Relaxed surfaces of NiAg2F4 (P21/c)

Miller indices refer to the conventional cell with roughly a = 6.8 Å, b = 5.5 Å, c = 5.5 Å, beta = 114.3°. A slab's termination, or an adsorbate's site, needn't be the most stable one. Unless it was free, the lattice is the bulk crystal's, which may come from another functional.

A (100) slab (8 Ag, 16 F and 4 Ni atoms), relaxed in r2SCAN:
28
Lattice="5.312 0 0 0 5.4425 0 0 0 25.0362" pbc="T T F"
F 0.302 0.127 7.408
Ag 0.017 2.512 7.425
F 2.354 2.847 7.409
Ag 2.64 5.232 7.424
F 3.661 1.074 9.08
F 4.307 3.796 9.079
Ni 5.304 0.025 9.385
Ni 2.665 2.746 9.386
F 1.009 1.697 9.753
F 1.648 4.418 9.752
F 3.041 2.627 11.344
F 4.927 5.347 11.343
Ag 2.497 0.193 11.556
Ag 0.16 2.915 11.557
Ag 5.152 0.768 13.479
Ag 2.815 3.49 13.48
F 2.271 1.057 13.692
F 0.384 3.779 13.693
F 4.303 1.987 15.283
F 3.664 4.708 15.284
Ni 2.647 0.937 15.65
Ni 0.008 3.658 15.651
F 1.651 2.609 15.956
F 1.005 5.33 15.957
F 2.958 0.836 17.627
Ag 5.295 1.171 17.611
F 5.01 3.556 17.628
Ag 2.672 3.893 17.612
